Relaxed structures: Pnma NiGe(101) on R-3m CdCl2(0001)

2 cells of NiGe(101) on 4 of CdCl2(0001), with [010] along [10-10]; the film is strained by −2.2% and −2.9% in the plane and +2.0% along its normal. The learned potential PET-MAD placed the film on the substrate, for up to three pairs of terminations. DFT then relaxed up to 6 Å on each side of the interface, with the rest of the substrate held and the rest of the film rigid, and the same atoms of each slab alone.

The interface (16 Cd, 32 Cl, 24 Ge and 24 Ni atoms), relaxed in r2SCAN+rVV10:
96
Lattice="0 6.6513 0 -7.6803 0 0 0 0 48" pbc="T T F"
Cl -5.763 1.107 6.829
Cl -1.923 1.107 6.829
Cl -3.843 4.432 6.829
Cl -0.003 4.432 6.829
Cd -5.762 3.325 8.273
Cd -1.922 3.325 8.273
Cd -3.842 6.651 8.273
Cd -0.002 6.651 8.273
Cl -3.843 2.217 9.708
Cl -0.003 2.217 9.708
Cl -5.763 5.542 9.708
Cl -1.923 5.542 9.708
Cl -3.84 0 12.67
Cl 0 0 12.67
Cl -5.76 3.326 12.67
Cl -1.92 3.326 12.67
Cd -3.84 2.217 14.109
Cd 0 2.217 14.109
Cd -5.76 5.543 14.109
Cd -1.92 5.543 14.109
Cl -5.76 1.109 15.549
Cl -1.92 1.109 15.549
Cl -3.84 4.434 15.549
Cl 0 4.434 15.549
Cl -3.84 2.217 18.462
Cl 0 2.217 18.462
Cl -5.76 5.543 18.462
Cl -1.92 5.543 18.462
Cd -5.76 1.109 19.901
Cd -1.92 1.109 19.901
Cd -3.84 4.434 19.901
Cd 0 4.434 19.901
Cl -3.84 0 21.341
Cl 0 0 21.341
Cl -5.76 3.326 21.341
Cl -1.92 3.326 21.341
Cl -5.787 1.123 24.249
Cl -1.94 1.134 24.258
Cl -3.847 4.45 24.258
Cl -0.039 4.457 24.259
Cd -3.85 0.023 25.675
Cd -0.036 0.027 25.693
Cd -5.789 3.333 25.657
Cd -1.941 3.353 25.714
Cl -3.87 2.237 27.116
Cl -0.025 2.241 27.127
Cl -5.779 5.557 27.071
Cl -1.946 5.576 27.149
Ge -5.855 0.725 30.165
Ge -5.909 4.042 30.156
Ge -2.679 0.722 30.625
Ge -2.612 4.064 30.603
Ni -4.292 2.447 30.949
Ni -0.384 0.718 31.041
Ni -4.298 5.665 30.952
Ni -0.374 4.077 31.059
Ni -2.01 2.383 32.357
Ni -2.01 5.732 32.367
Ni -5.758 0.739 32.529
Ge -7.415 2.39 32.536
Ni -5.771 4.056 32.536
Ge -7.409 5.73 32.56
Ge -4.222 2.401 33.246
Ge -4.225 5.72 33.246
Ge -2.193 0.735 34.067
Ge -2.193 4.057 34.057
Ge -6.744 0.736 34.764
Ge -6.74 4.059 34.764
Ni -4.467 0.734 34.942
Ni -0.694 2.401 34.923
Ni -4.464 4.061 34.945
Ni -0.694 5.719 34.924
Ni -2.214 0.735 36.447
Ni -6.123 2.397 36.413
Ni -2.214 4.06 36.447
Ni -6.123 5.723 36.413
Ge -3.851 2.397 36.583
Ge -3.851 5.722 36.583
Ge -0.709 2.397 37.258
Ge -0.709 5.723 37.258
Ge -6.353 0.735 38.1
Ge -6.353 4.061 38.1
Ge -3.19 0.735 38.77
Ni -4.837 2.398 38.841
Ge -3.19 4.061 38.77
Ni -4.837 5.724 38.841
Ni -0.9 0.735 38.953
Ni -0.9 4.06 38.953
Ni -2.545 2.398 40.266
Ni -2.545 5.723 40.266
Ni -6.293 0.735 40.413
Ni -6.293 4.06 40.413
Ge -0.278 2.397 40.651
Ge -0.278 5.723 40.651
Ge -4.696 2.397 41.21
Ge -4.696 5.723 41.21

The strained slab of Pnma NiGe(101) alone (24 Ge and 24 Ni atoms), relaxed in r2SCAN+rVV10:
48
Lattice="0 6.6513 0 -7.6803 0 0 0 0 25.6" pbc="T T F"
Ge -5.95 0.732 7.26
Ge -5.857 4.061 7.283
Ge -2.609 0.74 7.734
Ge -2.74 4.058 7.77
Ni -4.322 2.299 8.074
Ni -4.318 5.824 8.073
Ni -0.39 0.751 8.199
Ni -0.415 4.049 8.169
Ni -2.033 2.422 9.498
Ni -2.034 5.701 9.493
Ni -5.78 4.066 9.647
Ni -5.803 0.734 9.654
Ge -7.435 2.413 9.692
Ge -7.439 5.712 9.67
Ge -4.252 2.393 10.369
Ge -4.249 5.732 10.37
Ge -2.221 0.736 11.181
Ge -2.221 4.063 11.204
Ge -6.764 0.735 11.888
Ge -6.774 4.064 11.891
Ni -4.491 0.737 12.072
Ni -0.72 2.39 12.052
Ni -4.497 4.062 12.067
Ni -0.722 5.734 12.051
Ni -6.151 2.4 13.539
Ni -6.151 5.725 13.539
Ni -2.243 0.737 13.573
Ni -2.243 4.062 13.573
Ge -3.879 2.399 13.709
Ge -3.879 5.724 13.709
Ge -0.737 2.399 14.385
Ge -0.737 5.725 14.385
Ge -6.382 0.737 15.227
Ge -6.382 4.063 15.227
Ge -3.219 0.737 15.897
Ge -3.219 4.063 15.897
Ni -4.865 2.401 15.968
Ni -4.865 5.726 15.968
Ni -0.928 0.737 16.08
Ni -0.928 4.062 16.08
Ni -2.574 2.4 17.392
Ni -2.574 5.726 17.392
Ni -6.322 0.737 17.54
Ni -6.322 4.062 17.54
Ge -0.307 2.399 17.778
Ge -0.307 5.725 17.778
Ge -4.725 2.399 18.337
Ge -4.725 5.725 18.337

The interface (16 Cd, 32 Cl, 24 Ge and 24 Ni atoms), relaxed in r2SCAN+rVV10:
96
Lattice="0 6.6513 0 -7.6803 0 0 0 0 48" pbc="T T F"
Cl -5.763 1.107 7.261
Cl -1.923 1.107 7.261
Cl -3.843 4.432 7.261
Cl -0.003 4.432 7.261
Cd -5.762 3.325 8.704
Cd -1.922 3.325 8.704
Cd -3.842 6.651 8.704
Cd -0.002 6.651 8.704
Cl -3.843 2.217 10.14
Cl -0.003 2.217 10.14
Cl -5.763 5.542 10.14
Cl -1.923 5.542 10.14
Cl -3.84 0 13.101
Cl 0 0 13.101
Cl -5.76 3.326 13.101
Cl -1.92 3.326 13.101
Cd -3.84 2.217 14.541
Cd 0 2.217 14.541
Cd -5.76 5.543 14.541
Cd -1.92 5.543 14.541
Cl -5.76 1.109 15.98
Cl -1.92 1.109 15.98
Cl -3.84 4.434 15.98
Cl 0 4.434 15.98
Cl -3.84 2.217 18.894
Cl 0 2.217 18.894
Cl -5.76 5.543 18.894
Cl -1.92 5.543 18.894
Cd -5.76 1.109 20.333
Cd -1.92 1.109 20.333
Cd -3.84 4.434 20.333
Cd 0 4.434 20.333
Cl -3.84 0 21.772
Cl 0 0 21.772
Cl -5.76 3.326 21.772
Cl -1.92 3.326 21.772
Cl -5.746 1.164 24.627
Cl -1.905 1.158 24.625
Cl -7.646 4.438 24.636
Cl -3.846 4.446 24.638
Cd -7.645 0.031 26.022
Cd -3.85 0.039 26.03
Cd -1.905 3.338 26.06
Cd -5.737 3.374 26.117
Cl -1.909 5.585 27.389
Cl -7.641 2.241 27.537
Cl -3.83 2.237 27.544
Cl -5.753 5.603 27.522
Ni -3.904 0.646 30.416
Ge -1.658 0.599 30.372
Ni -0.051 2.296 30.406
Ni -3.904 3.95 30.421
Ge -1.66 3.987 30.372
Ni -0.02 5.618 30.514
Ge -6.146 0.652 30.994
Ge -6.145 3.937 30.996
Ge -4.141 5.624 31.935
Ge -4.159 2.297 31.967
Ge -0.997 2.297 32.554
Ge -1.007 5.622 32.611
Ni -2.61 0.642 32.819
Ni -6.404 2.294 32.828
Ni -2.61 3.952 32.819
Ni -6.392 5.624 32.812
Ni -0.357 0.644 34.267
Ni -4.123 2.297 34.326
Ni -0.357 3.95 34.267
Ni -4.125 5.622 34.301
Ge -5.764 0.631 34.434
Ge -5.765 3.962 34.431
Ge -2.614 0.633 35.131
Ge -2.614 3.96 35.131
Ge -0.579 2.296 35.947
Ge -0.579 5.622 35.947
Ge -5.109 2.297 36.636
Ge -5.109 5.623 36.636
Ni -6.743 0.635 36.736
Ni -6.743 3.96 36.736
Ni -2.835 2.297 36.8
Ni -2.835 5.622 36.8
Ni -4.513 0.635 38.238
Ni -4.513 3.961 38.238
Ni -0.614 2.297 38.25
Ni -0.614 5.623 38.25
Ge -2.219 0.633 38.473
Ge -2.219 3.959 38.473
Ge -6.772 0.634 39.08
Ge -6.772 3.96 39.08
Ge -4.764 2.299 40.078
Ge -4.764 5.625 40.078
Ni -3.186 0.636 40.564
Ni -7.004 2.298 40.621
Ni -3.186 3.962 40.564
Ni -7.004 5.623 40.621
Ge -1.572 2.301 40.818
Ge -1.572 5.626 40.818

The strained slab of Pnma NiGe(101) alone (24 Ge and 24 Ni atoms), relaxed in r2SCAN+rVV10:
48
Lattice="0 6.6513 0 -7.6803 0 0 0 0 24" pbc="T T F"
Ge -1.64 0.636 6.692
Ge -1.64 3.962 6.692
Ni -3.884 0.636 6.855
Ni -0.017 2.299 6.903
Ni -3.884 3.962 6.855
Ni -0.017 5.624 6.903
Ge -6.126 0.636 7.439
Ge -6.126 3.962 7.439
Ge -4.131 2.299 8.386
Ge -4.131 5.624 8.386
Ge -0.987 2.299 9.002
Ge -0.987 5.624 9.002
Ni -2.592 0.636 9.241
Ni -2.592 3.962 9.241
Ni -6.384 2.299 9.259
Ni -6.384 5.625 9.259
Ni -0.354 0.636 10.696
Ni -4.118 2.299 10.747
Ni -0.354 3.962 10.696
Ni -4.118 5.624 10.747
Ge -5.76 0.636 10.87
Ge -5.76 3.962 10.87
Ge -2.607 0.636 11.559
Ge -2.607 3.962 11.559
Ge -0.572 2.298 12.379
Ge -0.572 5.624 12.379
Ge -5.102 2.299 13.068
Ge -5.102 5.625 13.068
Ni -6.736 0.637 13.168
Ni -2.829 2.299 13.232
Ni -6.736 3.962 13.168
Ni -2.829 5.624 13.232
Ni -4.507 0.637 14.67
Ni -0.607 2.299 14.682
Ni -4.507 3.963 14.67
Ni -0.607 5.625 14.682
Ge -2.212 0.635 14.905
Ge -2.212 3.961 14.905
Ge -6.766 0.636 15.512
Ge -6.766 3.962 15.512
Ge -4.757 2.301 16.509
Ge -4.757 5.627 16.509
Ni -3.18 0.638 16.996
Ni -3.18 3.964 16.996
Ni -6.998 2.3 17.053
Ni -6.998 5.625 17.053
Ge -1.565 2.303 17.25
Ge -1.565 5.628 17.25
